Relaxed surfaces of MoN20In18 (Pmn21)

Miller indices refer to the conventional cell with roughly a = 7.1 Å, b = 30.3 Å, c = 5.7 Å. A slab's termination, or an adsorbate's site, needn't be the most stable one. Unless it was free, the lattice is the bulk crystal's, which may come from another functional.

A (010) slab (36 In, 2 Mo and 40 N atoms), relaxed in r2SCAN with the first 48 atoms held:
78
Lattice="5.7035 0 0 0 7.1107 0 0 0 42.8846" pbc="T T F"
In 0.003 1.772 13.066
N 2.164 1.804 13.078
In 0.003 5.339 13.066
N 2.164 5.306 13.078
In 2.849 0 14.065
N 5.018 0 14.111
In 2.848 3.555 14.108
N 5.019 3.555 14.062
In 0 0 16.145
N 2.17 0 16.126
In 0 3.555 16.129
N 2.167 3.555 16.153
In 2.851 1.772 17.161
N 5.02 1.783 17.159
In 2.851 5.339 17.161
N 5.02 5.328 17.159
In -0.001 1.78 19.21
N 2.169 1.776 19.211
In -0.001 5.331 19.21
N 2.169 5.335 19.211
In 2.851 0 20.235
N 5.021 0 20.23
In 2.851 3.555 20.231
N 5.02 3.555 20.234
N 2.168 0 22.285
In 5.703 0 22.281
N 2.169 3.555 22.282
In 5.703 3.555 22.284
In 2.851 1.778 23.306
N 5.02 1.777 23.305
In 2.851 5.333 23.306
N 5.02 5.334 23.305
N 2.168 1.778 25.356
In 5.703 1.777 25.355
N 2.168 5.332 25.356
In 5.703 5.334 25.355
In 2.851 0 26.377
N 5.02 0 26.378
In 2.851 3.555 26.38
N 5.02 3.555 26.376
N 2.168 0 28.427
In 5.703 0 28.429
N 2.169 3.555 28.431
In 5.703 3.555 28.426
N 5.02 1.779 29.45
N 5.02 5.331 29.45
In 2.851 1.776 29.451
In 2.851 5.335 29.451
N 1.937 2.056 7.377
N 4.537 3.555 7.434
N 1.937 5.055 7.377
In 5.629 1.826 7.6
In 5.629 5.285 7.6
Mo 2.687 3.555 7.983
N 5.034 0 8.419
N 2.451 3.555 9.911
Mo 5.597 0 10.251
N 1.717 0 10.464
In 2.77 1.806 10.987
In 2.77 5.305 10.987
N 4.929 1.516 11.06
N 4.929 5.595 11.06
N 2.158 1.777 31.504
In 5.686 1.778 31.517
N 2.158 5.334 31.504
In 5.686 5.333 31.517
In 2.867 0 32.48
N 5.025 0 32.533
In 2.867 3.555 32.479
N 5.025 3.555 32.534
N 2.144 0 34.577
N 2.144 3.555 34.576
In 5.69 0 34.662
In 5.69 3.555 34.662
In 3.021 1.778 35.334
In 3.021 5.333 35.334
N 5.045 1.778 35.592
N 5.045 5.333 35.592

A (010) slab (36 In, 2 Mo and 40 N atoms), relaxed in r2SCAN:
78
Lattice="5.7035 0 0 0 7.1107 0 0 0 42.8485" pbc="T T F"
N 2.195 1.778 7.301
N 2.195 5.333 7.301
In 0.171 1.777 7.565
In 0.171 5.333 7.565
In 2.84 0 8.23
In 2.84 3.555 8.232
N 4.997 0 8.324
N 4.997 3.555 8.321
In 0.013 0 10.421
N 2.171 0 10.356
In 0.013 3.555 10.418
N 2.171 3.555 10.361
In 2.833 1.776 11.371
N 5.007 1.779 11.394
In 2.833 5.335 11.371
N 5.007 5.331 11.394
N 2.159 1.772 13.436
N 2.159 5.338 13.436
In 5.696 1.783 13.45
In 5.696 5.327 13.45
N 5.006 0 14.447
In 2.838 3.555 14.448
In 2.838 0 14.464
N 5.009 3.555 14.473
N 2.154 0 16.534
In 5.687 0 16.493
N 2.153 3.555 16.485
In 5.689 3.555 16.535
In 2.841 1.784 17.529
N 5.001 1.751 17.519
In 2.841 5.327 17.529
N 5.001 5.36 17.519
N 2.074 2.048 19.543
N 2.074 5.063 19.543
In 5.639 1.767 19.587
In 5.639 5.344 19.587
N 4.592 3.555 20.133
Mo 2.767 3.555 20.371
N 5.158 0 20.652
N 2.307 3.555 22.197
Mo 5.618 0 22.477
N 1.74 0 22.715
N 4.926 1.508 23.306
In 2.788 1.788 23.262
In 2.788 5.322 23.262
N 4.926 5.603 23.306
N 2.149 1.804 25.329
In 5.693 1.771 25.319
N 2.149 5.307 25.329
In 5.693 5.339 25.319
In 2.837 0 26.314
N 5.006 3.555 26.314
N 5.005 0 26.364
In 2.836 3.555 26.356
N 2.157 0 28.375
In 5.69 0 28.401
N 2.154 3.555 28.402
In 5.689 3.555 28.384
In 2.844 1.772 29.398
N 5.011 1.783 29.412
In 2.844 5.339 29.398
N 5.011 5.328 29.412
N 2.155 1.776 31.454
In 5.684 1.78 31.477
N 2.155 5.335 31.454
In 5.684 5.331 31.477
In 2.865 0 32.431
In 2.865 3.555 32.427
N 5.023 0 32.488
N 5.022 3.555 32.492
N 2.145 0 34.527
N 2.146 3.555 34.525
In 5.691 0 34.616
In 5.692 3.555 34.618
In 3.023 1.778 35.283
In 3.023 5.333 35.283
N 5.047 1.777 35.548
N 5.047 5.334 35.548

A (120) slab (72 In, 4 Mo and 80 N atoms), relaxed in r2SCAN with the first 59 atoms held:
156
Lattice="5.7035 0 0 0 33.4876 0 0 0 28.0271" pbc="T T F"
Mo 2.782 5.483 11.502
In 0 30.194 11.692
N 2.17 30.211 11.684
In 2.855 8.808 11.899
N 5.015 8.832 11.924
In 0.003 0.246 11.988
N 2.164 0.25 12.023
In 2.851 12.339 12.213
N 5.019 12.36 12.203
N 2.322 3.83 12.278
N 2.089 6.873 12.515
In 2.851 15.882 12.513
N 5.02 15.885 12.515
In 5.654 6.954 12.788
In 2.851 19.418 12.82
N 5.02 19.421 12.818
N 2.167 10.467 13.091
In 5.7 10.508 13.072
In 2.851 22.956 13.123
N 5.02 22.957 13.124
N 2.168 14.024 13.381
In 5.703 14.03 13.39
In 2.851 26.491 13.429
N 5.021 26.496 13.427
N 2.169 17.561 13.691
In 5.703 17.566 13.689
In 2.851 30.027 13.728
N 5.02 30.033 13.737
In 2.848 0.061 14.046
N 5.019 0.102 14.026
N 2.168 21.099 13.994
In 5.703 21.101 13.994
In 2.802 3.615 14.33
N 2.168 24.635 14.299
In 5.703 24.639 14.298
N 4.941 3.696 14.602
In -0.001 28.175 14.605
N 2.169 28.172 14.602
N 5.174 6.739 14.84
In 0 31.718 14.904
N 2.167 31.697 14.914
In 2.855 10.323 15.129
N 5.015 10.319 15.095
N 2.164 1.737 15.193
In 0.003 1.761 15.218
N 5.022 13.846 15.433
In 2.852 13.863 15.425
Mo 5.634 5.086 15.615
N 1.756 4.871 15.717
In 2.851 17.393 15.735
N 5.02 17.393 15.731
In 5.654 8.455 15.986
In 2.851 20.93 16.037
N 5.02 20.929 16.038
N 2.089 8.612 16.223
N 2.166 12.021 16.289
In 5.701 11.98 16.309
In 2.851 24.466 16.343
N 5.02 24.467 16.341
N 5.037 27.018 7.262
In 3.004 26.906 7.554
N 5.057 30.58 7.586
In 3.027 30.517 7.849
N 5.01 0.672 7.995
In 2.962 0.638 8.214
N 2.173 25.106 8.17
In 0.135 25.403 8.294
In 0 28.728 8.367
N 2.163 28.682 8.441
N 5.065 7.327 8.534
N 5.088 3.661 8.602
N 2.162 32.228 8.745
In 5.702 32.23 8.724
In 3.052 7.281 8.926
N 5.043 10.827 9.008
Mo 5.662 2.101 9.138
In 3.012 10.823 9.211
N 1.841 2.013 9.261
N 5.037 14.378 9.298
In 5.665 5.492 9.407
In 3.01 14.356 9.532
N 5.033 17.917 9.609
N 2.078 5.602 9.77
N 2.137 9.003 9.809
In 5.682 8.959 9.77
In 3.005 17.898 9.831
N 5.034 21.466 9.896
N 2.133 12.525 10.139
In 5.677 12.523 10.08
In 3 21.447 10.131
In 2.86 24.959 10.188
N 5.018 24.975 10.226
N 2.13 16.063 10.438
In 5.673 16.065 10.389
In 2.869 28.511 10.546
N 5.037 28.518 10.491
N 2.131 19.604 10.739
In 5.673 19.609 10.688
N 4.922 1.853 10.846
N 5.031 32.033 10.817
In 2.871 32.076 10.867
In 5.693 23.101 11.049
N 2.148 23.133 11.078
In 2.835 2.142 11.156
N 4.583 5.736 11.354
In 0.002 26.68 11.394
N 2.173 26.654 11.385
In 0.023 15.536 16.552
N 2.183 15.538 16.601
In 2.853 27.992 16.636
N 5.023 28.017 16.644
In 0.027 19.078 16.856
N 2.185 19.073 16.901
N 5.004 31.537 16.945
In 2.847 31.575 16.986
In 0.027 22.617 17.165
N 2.186 22.61 17.208
N 4.992 1.558 17.313
N 4.938 4.964 17.349
In 2.831 1.598 17.353
N 2.184 26.149 17.531
In 0.017 26.165 17.483
In 2.811 5.069 17.679
In 0.01 29.715 17.838
N 2.168 29.696 17.803
N 4.675 8.546 17.877
In 0.155 33.216 17.912
Mo 2.786 8.44 17.957
N 2.193 33.214 18.128
In 0.197 3.279 18.196
In 2.824 11.818 18.389
N 4.988 11.821 18.41
N 2.231 6.886 18.521
N 2.214 3.241 18.568
N 5.001 15.36 18.648
In 2.842 15.341 18.72
In 0.075 9.916 18.94
N 5.004 18.902 18.946
In 2.846 18.888 19.022
N 2.125 9.883 19.08
In 0.164 13.536 19.283
In 2.847 22.433 19.331
N 5.006 22.444 19.254
N 2.196 13.481 19.511
In 0.173 17.07 19.55
N 5.011 25.997 19.583
In 2.848 25.959 19.659
In 2.986 29.282 19.738
N 2.2 17.033 19.798
In 0.176 20.609 19.854
N 5.026 29.571 19.856
N 2.202 20.579 20.102
In 0.17 24.157 20.167
N 2.197 24.114 20.427
In 0.151 27.771 20.474
N 2.183 27.668 20.768

A (130) slab (72 In, 4 Mo and 80 N atoms), relaxed in r2SCAN with the first 59 atoms held:
156
Lattice="5.7035 0 0 0 37.0706 0 0 0 26.7471" pbc="T T F"
In 2.851 1.184 11.191
N 5.02 1.182 11.193
In 0.003 10.11 11.425
N 2.164 10.119 11.458
In 2.851 34.718 11.507
N 5.02 34.718 11.505
In 0 6.572 11.748
N 2.17 6.587 11.737
In 2.851 31.183 11.82
N 5.02 31.182 11.821
In -0.001 3.042 12.056
N 2.169 3.043 12.059
In 2.851 27.647 12.137
N 5.02 27.646 12.133
In 2.852 24.117 12.445
N 2.169 36.578 12.372
In 5.703 36.577 12.372
N 5.022 24.101 12.456
N 5.015 20.569 12.734
N 2.168 33.041 12.687
In 5.703 33.041 12.685
In 2.855 20.579 12.768
N 2.168 29.506 13
In 5.703 29.504 13.001
In 2.802 13.834 13.145
N 5.174 16.999 13.105
N 2.168 25.972 13.32
In 5.703 25.967 13.31
N 4.941 13.961 13.4
In 2.848 10.284 13.483
N 5.019 10.322 13.457
In 5.701 22.416 13.642
N 2.166 22.453 13.616
In 2.851 6.761 13.781
N 5.02 6.769 13.789
In 5.654 18.888 13.936
In 2.851 3.227 14.101
N 5.021 3.232 14.098
N 2.089 19.084 14.142
Mo 5.634 15.506 14.156
N 2.164 12.134 14.322
In 0.003 12.163 14.342
N 1.756 15.311 14.293
In 2.851 36.763 14.414
N 5.02 36.765 14.414
In 0 8.631 14.646
N 2.167 8.612 14.66
In 2.851 33.227 14.729
N 5.02 33.23 14.727
In -0.001 5.09 14.967
N 2.169 5.087 14.965
In 2.851 29.69 15.041
N 5.02 29.694 15.043
N 2.168 1.551 15.281
In 5.703 1.554 15.279
N 5.019 26.169 15.348
In 2.851 26.15 15.362
N 2.168 35.086 15.594
In 5.703 35.088 15.594
N 4.978 9.751 7.386
N 5.047 12.778 7.384
N 5.05 6.201 7.648
In 2.931 9.804 7.637
In 3.022 6.209 7.909
N 5.041 2.677 7.976
In 3.014 2.695 8.216
Mo 5.622 11.346 8.247
In 0.043 14.454 8.339
N 5.034 36.211 8.286
N 1.792 11.322 8.438
N 2.073 14.778 8.372
N 2.146 8.038 8.501
In 5.69 8.011 8.487
In 3.006 36.227 8.513
N 5.031 32.676 8.603
N 2.144 4.525 8.838
In 5.691 4.518 8.764
In 3.003 32.692 8.828
N 5.03 29.142 8.915
N 2.13 0.993 9.116
In 5.675 0.988 9.071
In 3.003 29.155 9.144
N 5.029 25.608 9.238
N 2.127 34.53 9.43
In 5.671 34.526 9.384
N 5.024 22.084 9.523
In 3.001 25.615 9.456
N 2.126 30.994 9.745
In 5.67 30.991 9.697
N 4.623 15.409 9.772
In 3.001 22.066 9.785
Mo 2.775 15.168 9.945
N 4.979 18.566 9.929
N 4.891 11.461 9.973
In 5.67 27.458 10.012
N 2.126 27.456 10.062
In 2.964 18.503 10.194
In 2.799 11.845 10.275
In 5.669 23.919 10.326
N 2.125 23.916 10.371
N 5.026 8.232 10.571
In 2.866 8.281 10.615
In 5.659 20.404 10.634
N 2.014 16.728 10.672
N 2.11 20.381 10.721
In 2.874 4.725 10.93
N 5.033 4.718 10.881
In 5.622 16.873 10.998
N 2.354 13.709 11.095
In 2.843 22.583 15.677
N 5.002 22.63 15.71
N 4.67 19.305 15.792
N 4.935 15.689 15.886
Mo 2.786 19.219 15.886
In 0.022 31.547 15.861
N 2.182 31.546 15.901
In 2.81 15.854 16.188
In 0.015 28.008 16.192
N 2.183 28.004 16.234
N 4.989 12.329 16.435
In 2.831 12.382 16.465
N 2.162 24.434 16.53
In 0.059 20.861 16.593
In 5.7 24.467 16.558
N 4.986 8.807 16.719
N 2.224 17.786 16.708
N 2.118 20.842 16.735
In 2.827 8.82 16.78
N 4.982 5.271 17.041
In 0.198 14.183 17.008
In 2.822 5.279 17.09
In 0.163 10.645 17.341
In 2.821 1.738 17.404
N 4.981 1.733 17.356
N 2.214 14.205 17.384
N 2.193 10.674 17.543
In 0.159 7.11 17.636
In 2.824 35.27 17.717
N 4.984 35.265 17.671
N 2.186 7.129 17.872
In 0.155 3.571 17.957
In 2.838 31.731 18.024
N 4.996 31.722 17.951
N 2.182 3.59 18.18
In 0.155 0.031 18.271
N 5.005 28.176 18.292
In 2.843 28.211 18.362
N 2.183 0.051 18.496
In 2.983 24.888 18.463
N 5.023 24.604 18.581
In 0.161 33.553 18.568
N 2.189 33.579 18.802
In 0.162 30.016 18.873
N 2.19 30.053 19.129
In 0.142 26.41 19.193
N 2.176 26.505 19.476

A (110) slab (72 In, 4 Mo and 80 N atoms), relaxed in r2SCAN with the first 63 atoms held:
156
Lattice="5.7035 0 0 0 31.1405 0 0 0 28.5262" pbc="T T F"
N 2.089 5.547 11.48
In 0 27.598 11.508
N 2.17 27.617 11.504
N 4.941 1.76 11.814
In 2.852 10.849 11.785
N 5.022 10.83 11.789
N 2.168 18.225 11.88
In 5.703 18.226 11.881
In 2.802 1.865 12.078
N 2.166 8.868 12.25
In 5.701 8.824 12.26
In 2.851 23.617 12.442
N 5.021 23.622 12.441
In 0.003 31.001 12.53
N 2.164 30.997 12.565
In 2.851 14.239 12.818
N 5.02 14.239 12.814
N 2.168 21.621 12.91
In 5.703 21.625 12.909
Mo 2.782 5.084 13.137
N 4.607 5.316 13.083
N 2.168 12.243 13.289
In 5.703 12.242 13.278
In 2.851 27.014 13.465
N 5.02 27.019 13.476
N 2.322 3.307 13.554
In 2.851 17.637 13.845
N 5.02 17.636 13.845
In -0.001 25.021 13.941
N 2.169 25.019 13.938
In 2.855 8.255 14.213
N 5.015 8.274 14.242
N 2.168 15.641 14.313
In 5.703 15.639 14.313
N 2.089 6.235 14.416
In 2.848 30.394 14.504
N 5.019 30.438 14.494
In 5.654 6.258 14.699
In 2.851 21.033 14.875
N 5.02 21.034 14.873
In 0 28.426 14.966
N 2.167 28.403 14.972
In 2.851 11.645 15.25
N 5.019 11.668 15.245
N 2.168 19.037 15.343
In 5.703 19.038 15.342
In 2.802 2.672 15.517
N 2.167 9.632 15.722
In 5.7 9.677 15.712
N 4.941 2.695 15.8
In 2.851 24.432 15.903
N 5.02 24.43 15.903
In 0.003 0.675 16.003
N 2.164 0.656 15.974
In 2.851 15.049 16.275
N 5.02 15.052 16.279
N 2.169 22.435 16.371
In 5.703 22.434 16.371
N 5.174 5.623 16.662
N 2.168 13.052 16.74
In 5.703 13.056 16.751
In 2.851 27.829 16.938
N 5.02 27.828 16.927
N 5.171 6.142 7.44
N 2.418 3.648 7.599
N 5.012 28.996 7.566
In 2.96 28.927 7.818
In 0.552 4.449 7.888
N 5.022 19.396 7.94
N 2.159 27.013 8.077
In 3.35 5.503 8.189
In 2.989 19.241 8.207
In 0.107 27.196 8.236
N 5.123 9.769 8.321
N 2.163 17.351 8.44
In 2.807 1.667 8.557
In 0.123 7.79 8.644
In 3.089 9.579 8.559
In 0.122 17.604 8.612
N 4.929 1.287 8.785
N 2.298 7.554 8.765
N 2.186 30.593 8.937
N 5.033 22.831 8.977
In 0.01 30.411 8.997
In 2.997 22.75 9.22
In 5.69 20.863 9.35
N 5.057 13.287 9.371
N 2.151 20.816 9.418
In 3.013 13.211 9.558
N 2.194 11.224 9.697
In 0.009 11.284 9.688
N 5.073 4.085 9.764
In 2.852 26.244 9.939
N 5.015 26.218 9.977
Mo 5.591 2.326 10.197
N 1.699 2.166 10.312
In 2.852 16.747 10.369
N 5.02 16.751 10.408
In 5.696 24.213 10.424
N 2.159 24.252 10.462
N 5.062 7.451 10.719
In 2.91 7.43 10.847
N 2.167 14.732 10.807
In 5.697 14.721 10.783
N 5.036 29.624 10.988
In 2.846 29.691 10.973
In 5.67 5.484 11.246
In 2.866 20.206 11.434
N 5.034 20.222 11.394
Mo 5.633 3.848 17.084
N 1.732 3.56 17.172
In 2.85 18.441 17.295
N 5.022 18.471 17.31
In 0.014 25.844 17.378
N 2.183 25.828 17.425
In 2.841 9.131 17.734
N 4.981 9.058 17.657
In 0.011 16.48 17.744
N 2.179 16.453 17.786
In 2.849 0.124 18.004
N 5.005 0.053 17.967
In 5.616 7.036 18.177
N 5.002 21.857 18.339
In 2.844 21.878 18.374
N 2.164 29.257 18.419
In 0.005 29.234 18.461
N 1.949 7.394 18.601
N 4.985 12.457 18.749
N 4.94 3.363 18.755
In 2.821 12.473 18.8
In 0.005 19.886 18.83
N 2.164 19.874 18.785
In 0.137 10.51 18.937
In 2.826 3.36 19.119
In 0.194 1.521 19.22
N 2.17 10.508 19.197
N 5.003 25.248 19.402
In 2.839 25.198 19.471
N 2.213 1.388 19.603
In 0.151 23.321 19.61
In 2.836 15.845 19.834
N 5 15.886 19.767
N 4.438 6.802 19.904
N 2.186 23.227 19.855
In 0.151 13.962 19.974
Mo 2.715 6.701 20.144
N 2.232 5.022 20.204
N 2.179 13.889 20.224
In 2.976 28.444 20.229
N 5.018 28.687 20.406
In 2.978 19.077 20.598
In 0.14 26.798 20.641
N 5.019 19.332 20.775
N 2.175 26.649 20.9
In 0.14 17.44 21.003
N 2.173 17.288 21.273
